Relaxed structures from a DFT study of these cases:
- rutile TiO2 with 2 La for Ti and 2 interstitial H in 8 formula units; lowest arrangement found, stress-free
- anatase TiO2 with 2 La for Ti and 2 interstitial H in 8 formula units; lowest arrangement found, stress-free

They can include metastable forms, forms that only their symmetry keeps from distorting, and reference structures, such as a clean host or a free molecule. Many lattices were held, and may come from another functional. Learned potentials proposed many of the starting structures, and made any amorphous part.

A crystal, started in the rutile structure (2 H, 2 La, 16 O and 6 Ti atoms), loosely relaxed in PBEsol with the lattice free:
26
Lattice="4.604 4.4103 -0.0414 5.5122 -5.3217 -0.6119 -4.6328 0.082 -6.1658" pbc="T T T"
O -1.028 -1.681 -6.474
O 1.947 0.926 -6.47
O -3.338 1.055 -6.048
H 0.854 -2.386 -4.988
O 1.31 -1.498 -4.976
O -0.398 0.635 -5.033
Ti 3.079 1.539 -5.01
La 3.607 -2.973 -4.937
O 4.508 0.493 -4.81
H 0.924 3.934 -4.443
O 5.944 -1.838 -4.336
Ti 0.353 -0.27 -3.661
O 1.917 0.794 -3.744
O 3.453 2.896 -3.726
Ti 5.097 -0.363 -3.177
O 2.113 -3.695 -3.099
O 3.645 -1.659 -3.02
O -0.334 0.903 -2.236
O 1.081 -1.203 -1.863
La 1.948 2.371 -1.941
Ti 2.473 -2.408 -1.776
O 4.256 0.581 -1.774
O 5.92 -1.365 -1.711
O 8.84 -1.946 -0.786
Ti 0.112 -0.057 -0.746
Ti 5.02 -0.384 -0.43

A crystal, started in the rutile structure (2 H, 2 La, 16 O and 6 Ti atoms), loosely relaxed in PBEsol with the lattice free:
26
Lattice="4.4701 4.5281 -0.0456 5.3691 -5.4314 -0.7634 -4.3967 -0.0154 -6.1718" pbc="T T T"
O -0.892 -1.799 -6.533
O 2.042 0.855 -6.537
O -3.027 0.827 -6.022
H -1.382 0.22 -5.453
O -0.503 0.571 -5.133
Ti 3.12 1.561 -5.074
La 3.466 -2.88 -5.037
O 1.366 -1.406 -5.013
O 4.373 0.326 -4.852
O 5.813 -1.9 -4.391
H 0.923 3.963 -4.368
O 1.813 0.913 -3.874
O 3.396 2.949 -3.788
Ti 0.492 -0.433 -3.723
O 2.14 -3.826 -3.166
Ti 5.015 -0.366 -3.234
O 3.603 -1.751 -3.043
O -0.236 0.875 -2.209
O 1.072 -1.293 -1.984
La 1.954 2.33 -1.976
Ti 2.45 -2.525 -1.842
O 5.888 -1.452 -1.75
O 4.194 0.503 -1.825
O 8.638 -2.001 -0.943
Ti 0.171 -0.127 -0.782
Ti 5.062 -0.527 -0.473

A crystal, started in the rutile structure (2 H, 2 La, 16 O and 6 Ti atoms), loosely relaxed in PBEsol with the lattice free:
26
Lattice="4.2447 4.833 0.2385 4.5339 -5.125 -0.5584 -4.1849 -0.3752 -6.482" pbc="T T T"
O 1.47 -4.102 -6.697
H 0.666 -3.806 -6.194
O 1.332 -1.384 -5.335
La 3.261 -2.935 -5.101
H -2.45 -0.75 -5.146
Ti 2.296 1.622 -5.068
O 1.098 3.391 -5.124
O -0.829 -0.095 -5.024
O 3.631 0.38 -4.801
Ti 0.403 -0.965 -3.882
O 1.045 1.024 -3.799
O 3.264 2.532 -3.455
O 1.468 -3.238 -3.403
O 3.58 -1.61 -3.071
Ti 4.188 0.519 -3.001
O 3.817 -4.003 -2.009
O 1.053 -1.013 -2.003
Ti 2.572 -2.606 -1.87
O 5.331 -0.494 -1.786
La 1.471 2.481 -1.792
O 3.222 0.794 -1.44
Ti 0.201 -0.29 -0.567
O 3.332 -1.809 -0.303
Ti 4.37 -0.148 -0.241
O 3.067 3.477 -0.156
O 5.59 1.455 -0.115

A crystal, started in the rutile structure (2 H, 2 La, 16 O and 6 Ti atoms), loosely relaxed in PBEsol with the lattice free:
26
Lattice="5.3249 5.4245 -0.708 4.4509 -4.5464 -0.0386 -4.4064 -0.0042 -6.1822" pbc="T T T"
La 0.902 0.349 -6.336
H -0.642 3.363 -6.342
O -2.558 1.481 -6.128
O 4.715 1.89 -5.847
Ti 3.294 3.195 -5.777
O 1.708 4.335 -5.764
O 3.263 -0.796 -5.665
Ti 2.412 -2.31 -4.571
O -0.449 1.133 -4.43
O 1.09 -0.924 -4.336
O 2.523 1.831 -4.248
La 4.756 0.491 -4.005
O 3.842 4.011 -3.958
O 1.549 -3.247 -3.144
Ti -0.124 -0.178 -3.125
O 3.387 -1.326 -2.97
Ti 2.905 2.812 -2.806
H 4.243 -1.727 -2.671
O 5.947 -0.777 -2.187
O 4.086 1.796 -1.932
O 3.87 -3.582 -1.668
O 0.951 -0.92 -1.675
Ti 2.203 -2.385 -1.646
O 6.81 2.143 -0.911
O 3.186 -1.296 -0.181
Ti 0.536 0.289 -0.145

A crystal, started in the rutile structure (2 H, 2 La, 16 O and 6 Ti atoms), loosely relaxed in PBEsol with the lattice free:
26
Lattice="4.6119 4.4323 0.0884 5.6366 -5.4584 0.6704 -5.6212 0.8953 -6.7899" pbc="T T T"
Ti -0.436 0.263 -6.194
H 2.18 -0.213 -6.138
O -1.94 -0.982 -5.983
O 1.31 1.214 -5.893
O -0.45 4.271 -5.639
La 3.087 -2.742 -4.749
H 0.244 -1.857 -4.555
O 0.602 -0.938 -4.586
O 3.862 1.016 -4.614
O -1.102 1.115 -4.561
Ti 2.368 2.104 -4.635
Ti 4.767 -0.236 -3.488
Ti -0.329 0.208 -3.195
O 1.213 1.508 -3.225
O 2.867 3.28 -3.085
O 1.608 -3.71 -3.038
O 3.574 -1.369 -2.76
O 0.628 -0.865 -1.718
Ti 1.622 2.672 -1.742
La 2.202 -2.544 -1.053
O 4.69 -4.28 -1.039
O 6.002 -1.597 -0.872
Ti -0.013 0.203 -0.443
O 1.479 1.36 -0.381
O 4.577 0.741 -0.334
O 8.426 -1.854 0.375

A crystal, started in the rutile structure (2 H, 2 La, 16 O and 6 Ti atoms), loosely relaxed in PBEsol with the lattice free:
26
Lattice="5.461 5.3343 0.6984 4.5588 -4.4306 0.0604 -5.504 -0.8684 -6.9376" pbc="T T T"
Ti -4.949 -0.522 -6.779
O -2.266 -2.033 -6.742
O 1.505 1.319 -6.01
O -1.297 0.937 -5.022
O 0.722 -1.467 -4.724
O 3.886 1.048 -4.557
Ti 2.303 2.158 -4.582
O 0.968 3.702 -4.513
Ti 2.084 -2.475 -4.069
H 2.564 4.15 -3.357
O 3.237 3.441 -3.236
O 1.593 1.341 -3.073
Ti 4.381 -0.057 -3.025
O 3.037 -1.306 -2.9
La -0.548 -0.391 -2.916
O 1.67 -3.463 -2.646
O 5.568 -0.784 -1.8
O 4.043 1.296 -1.752
Ti 2.417 2.283 -1.641
Ti 2.466 -2.124 -1.098
O 0.841 -1.004 -1.111
O 3.888 -3.398 -1.019
O 3.283 3.787 -0.563
O 1.826 1.588 -0.042
La 5.453 0.441 0.206
H 3.757 3.37 0.186

A crystal, started in the rutile structure (2 H, 2 La, 16 O and 6 Ti atoms), relaxed in PBEsol with the lattice free:
26
Lattice="5.734 6.071 -0.3922 4.3321 -4.6643 0.0002 -4.7947 -0.4673 -5.8511" pbc="T T T"
Ti -0.2 -0.261 -5.964
O -1.014 3.294 -5.996
O 1.248 -3.032 -5.889
H 0.297 -2.739 -5.879
O 4.2 1.814 -4.89
O 1.989 4.673 -4.567
O 1.115 -0.632 -4.525
O -0.689 1.003 -4.517
Ti 2.866 3.042 -4.531
Ti 2.372 -2.166 -4.447
O 1.74 2.133 -3.281
H 4.486 -1.472 -3.19
O 3.53 -1.226 -3.167
Ti 0.644 0.626 -3.127
O 1.484 -2.888 -3.011
La 5.573 1.595 -3.021
O 3.898 3.575 -2.953
O 1.355 -0.558 -1.87
O 3.705 -3.592 -1.801
Ti 2.463 -2.107 -1.493
Ti 2.852 3.016 -1.52
O 5.892 -0.199 -1.428
O 3.89 1.411 -1.343
O 7.027 3.325 -0.61
La 5.427 5.373 -0.572
O 3.565 -1.265 -0.139

A crystal, started in the rutile structure (LaTi3HO8), relaxed in r2SCAN+rVV10 with the lattice free:
{"group": "P-1", "cell": {"a": 6.402, "b": 7.647, "c": 8.086, "alpha": 100.13, "beta": 111.55, "gamma": 113.01}, "sites": [["H", "2i", 0.4096, 0.1367, 0.8572], ["La", "2i", 0.1266, 0.2349, 0.4469], ["O", "2i", 0.1496, 0.2157, 0.157], ["O", "2i", 0.1824, 0.4917, 0.9904], ["O", "2i", 0.1954, 0.9674, 0.4934], ["O", "2i", 0.2239, 0.7579, 0.804], ["O", "2i", 0.334, 0.1947, 0.9192], ["O", "2i", 0.3374, 0.9214, 0.1999], ["O", "2i", 0.3876, 0.4955, 0.7476], ["O", "2i", 0.43, 0.7283, 0.5265], ["Ti", "1e", 0.5, 0.5, 0], ["Ti", "1f", 0.5, 0, 0.5], ["Ti", "2i", 0.0865, 0.7072, 0.9745], ["Ti", "2i", 0.4775, 0.2262, 0.2184]]}

A crystal, started in the rutile structure (LaTi3HO8), relaxed in LDA with the lattice free:
{"group": "P-1", "cell": {"a": 6.339, "b": 7.556, "c": 7.975, "alpha": 100.19, "beta": 111.39, "gamma": 112.65}, "sites": [["H", "2i", 0.4223, 0.1353, 0.8581], ["La", "2i", 0.1288, 0.2337, 0.4466], ["O", "2i", 0.1491, 0.2137, 0.1539], ["O", "2i", 0.1806, 0.4894, 0.9886], ["O", "2i", 0.1887, 0.9609, 0.487], ["O", "2i", 0.2174, 0.7532, 0.7996], ["O", "2i", 0.343, 0.1954, 0.9213], ["O", "2i", 0.3483, 0.9216, 0.1999], ["O", "2i", 0.3894, 0.4951, 0.7461], ["O", "2i", 0.4395, 0.7313, 0.5268], ["Ti", "1e", 0.5, 0.5, 0], ["Ti", "1f", 0.5, 0, 0.5], ["Ti", "2i", 0.0882, 0.7072, 0.9749], ["Ti", "2i", 0.4773, 0.2259, 0.2174]]}
